Relaxed crystal structures

Pt5InAs (P4/mmm), relaxed in r2SCAN:
{"group": "P4/mmm", "cell": {"a": 4.021, "c": 7.105}, "sites": [["Pt", "1a", 0, 0, 0], ["Pt", "4i", 0, 0.5, 0.2858], ["In", "1c", 0.5, 0.5, 0], ["As", "1b", 0, 0, 0.5]]}

Pt3Cu2Al2 (I4/mmm), relaxed in PBEsol:
{"group": "I4/mmm", "cell": {"a": 3.057, "c": 20.25}, "sites": [["Pt", "2a", 0, 0, 0], ["Al", "4e", 0, 0, 0.4233], ["Pt", "4e", 0, 0, 0.144], ["Cu", "4e", 0, 0, 0.2784]]}

Pt4ZnB2 (P-3m1), relaxed in r2SCAN:
{"group": "P-3m1", "cell": {"a": 2.946, "c": 12.091}, "sites": [["Zn", "1a", 0, 0, 0], ["Pt", "2d", "1/3", "2/3", 0.1724], ["Pt", "2d", "1/3", "2/3", 0.4008], ["B", "2d", "1/3", "2/3", 0.7084]]}

Re4Pt3 (P-3m1), relaxed in r2SCAN:
{"group": "P-3m1", "cell": {"a": 2.758, "c": 15.758}, "sites": [["Pt", "1a", 0, 0, 0], ["Re", "2d", "1/3", "2/3", 0.1432], ["Pt", "2c", 0, 0, 0.2844], ["Re", "2d", "1/3", "2/3", 0.4319]]}

RePt3 (R-3m), relaxed in r2SCAN:
{"group": "R-3m", "cell": {"a": 2.766, "c": 27.27}, "sites": [["Re", "3a", 0, 0, 0], ["Pt", "3b", 0, 0, 0.5], ["Pt", "6c", 0, 0, 0.2532]]}

CsPt10As3 (Amm2), relaxed in r2SCAN:
{"group": "Amm2", "cell": {"a": 3.932, "b": 3.947, "c": 33.973}, "sites": [["Cs", "2b", 0.5, 0, 0.5], ["As", "2a", 0, 0, 0.0686], ["Pt", "2b", 0.5, 0, 0.1121], ["Pt", "2a", 0, 0, 0.6117], ["Pt", "2a", 0, 0, 0.1716], ["Pt", "2b", 0.5, 0, 0.6725], ["Pt", "2b", 0.5, 0, 0.2318], ["Pt", "2a", 0, 0, 0.7334], ["As", "2a", 0, 0, 0.279], ["Pt", "2b", 0.5, 0, 0.3248], ["Pt", "2a", 0, 0, 0.8268], ["Pt", "2a", 0, 0, 0.3878], ["Pt", "2b", 0.5, 0, 0.8884], ["As", "2a", 0, 0, 0.9313]]}

CsPt9AgGeAs2 (Amm2), relaxed in r2SCAN:
{"group": "Amm2", "cell": {"a": 3.931, "b": 3.994, "c": 33.728}, "sites": [["Cs", "2b", 0.5, 0, 0.5], ["As", "2a", 0, 0, 0.0684], ["Pt", "2b", 0.5, 0, 0.1116], ["Pt", "2a", 0, 0, 0.6107], ["Pt", "2a", 0, 0, 0.1718], ["Ag", "2b", 0.5, 0, 0.6731], ["Pt", "2b", 0.5, 0, 0.2333], ["Pt", "2a", 0, 0, 0.7341], ["Ge", "2a", 0, 0, 0.2795], ["Pt", "2b", 0.5, 0, 0.3253], ["Pt", "2a", 0, 0, 0.8259], ["Pt", "2a", 0, 0, 0.3879], ["Pt", "2b", 0.5, 0, 0.8871], ["As", "2a", 0, 0, 0.9305]]}

CsPt4HgAs (Cmmm), relaxed in r2SCAN:
{"group": "Cmmm", "cell": {"a": 3.987, "b": 40.156, "c": 4.034}, "sites": [["Hg", "2b", 0.5, 0, 0], ["Hg", "2d", 0, 0, 0.5], ["Cs", "4j", 0, 0.4121, 0.5], ["As", "4i", 0, 0.14, 0], ["Pt", "4i", 0, 0.3247, 0], ["Pt", "4j", 0, 0.176, 0.5], ["Pt", "4i", 0, 0.2247, 0], ["Pt", "4j", 0, 0.2732, 0.5]]}

CsPt9AgGeSb2 (Amm2), relaxed in r2SCAN:
{"group": "Amm2", "cell": {"a": 3.953, "b": 4.003, "c": 35.924}, "sites": [["Cs", "2b", 0.5, 0, 0.5], ["Sb", "2a", 0, 0, 0.0735], ["Pt", "2b", 0.5, 0, 0.1213], ["Pt", "2a", 0, 0, 0.6206], ["Pt", "2a", 0, 0, 0.1772], ["Ag", "2b", 0.5, 0, 0.6785], ["Pt", "2b", 0.5, 0, 0.2348], ["Pt", "2a", 0, 0, 0.7354], ["Ge", "2a", 0, 0, 0.2777], ["Pt", "2b", 0.5, 0, 0.3206], ["Pt", "2a", 0, 0, 0.8212], ["Pt", "2a", 0, 0, 0.3788], ["Pt", "2b", 0.5, 0, 0.8782], ["Sb", "2a", 0, 0, 0.9257]]}

CsPt9CuSiAs2 (Amm2), relaxed in r2SCAN:
{"group": "Amm2", "cell": {"a": 3.908, "b": 3.953, "c": 33.195}, "sites": [["Cs", "2b", 0.5, 0, 0.5], ["As", "2a", 0, 0, 0.07], ["Pt", "2b", 0.5, 0, 0.1149], ["Pt", "2a", 0, 0, 0.6143], ["Pt", "2a", 0, 0, 0.173], ["Cu", "2b", 0.5, 0, 0.6743], ["Pt", "2b", 0.5, 0, 0.2331], ["Pt", "2a", 0, 0, 0.7328], ["Si", "2a", 0, 0, 0.2767], ["Pt", "2b", 0.5, 0, 0.32], ["Pt", "2a", 0, 0, 0.8208], ["Pt", "2a", 0, 0, 0.3851], ["Pt", "2b", 0.5, 0, 0.884], ["As", "2a", 0, 0, 0.9286]]}

CsPt9AgSiSb2 (Amm2), relaxed in r2SCAN:
{"group": "Amm2", "cell": {"a": 3.933, "b": 3.991, "c": 35.769}, "sites": [["Cs", "2b", 0.5, 0, 0.5], ["Sb", "2a", 0, 0, 0.0743], ["Pt", "2b", 0.5, 0, 0.1228], ["Pt", "2a", 0, 0, 0.622], ["Pt", "2a", 0, 0, 0.1788], ["Ag", "2b", 0.5, 0, 0.6806], ["Pt", "2b", 0.5, 0, 0.238], ["Pt", "2a", 0, 0, 0.7383], ["Si", "2a", 0, 0, 0.278], ["Pt", "2b", 0.5, 0, 0.3181], ["Pt", "2a", 0, 0, 0.819], ["Pt", "2a", 0, 0, 0.3776], ["Pt", "2b", 0.5, 0, 0.8769], ["Sb", "2a", 0, 0, 0.9249]]}

CsPt9CuSiAs2 (Pmma), relaxed in r2SCAN:
{"group": "Pmma", "cell": {"a": 3.935, "b": 3.918, "c": 33.265}, "sites": [["Pt", "2e", 0.25, 0, 0.9687], ["Pt", "2f", 0.25, 0.5, 0.0336], ["As", "2e", 0.25, 0, 0.0766], ["Cs", "2f", 0.25, 0.5, 0.8522], ["As", "2e", 0.25, 0, 0.2177], ["Pt", "2e", 0.25, 0, 0.7377], ["Pt", "2f", 0.25, 0.5, 0.2624], ["Pt", "2e", 0.25, 0, 0.3207], ["Cu", "2f", 0.25, 0.5, 0.6781], ["Pt", "2e", 0.25, 0, 0.6197], ["Pt", "2f", 0.25, 0.5, 0.3808], ["Si", "2e", 0.25, 0, 0.4245], ["Pt", "2e", 0.25, 0, 0.5323], ["Pt", "2f", 0.25, 0.5, 0.4683]]}
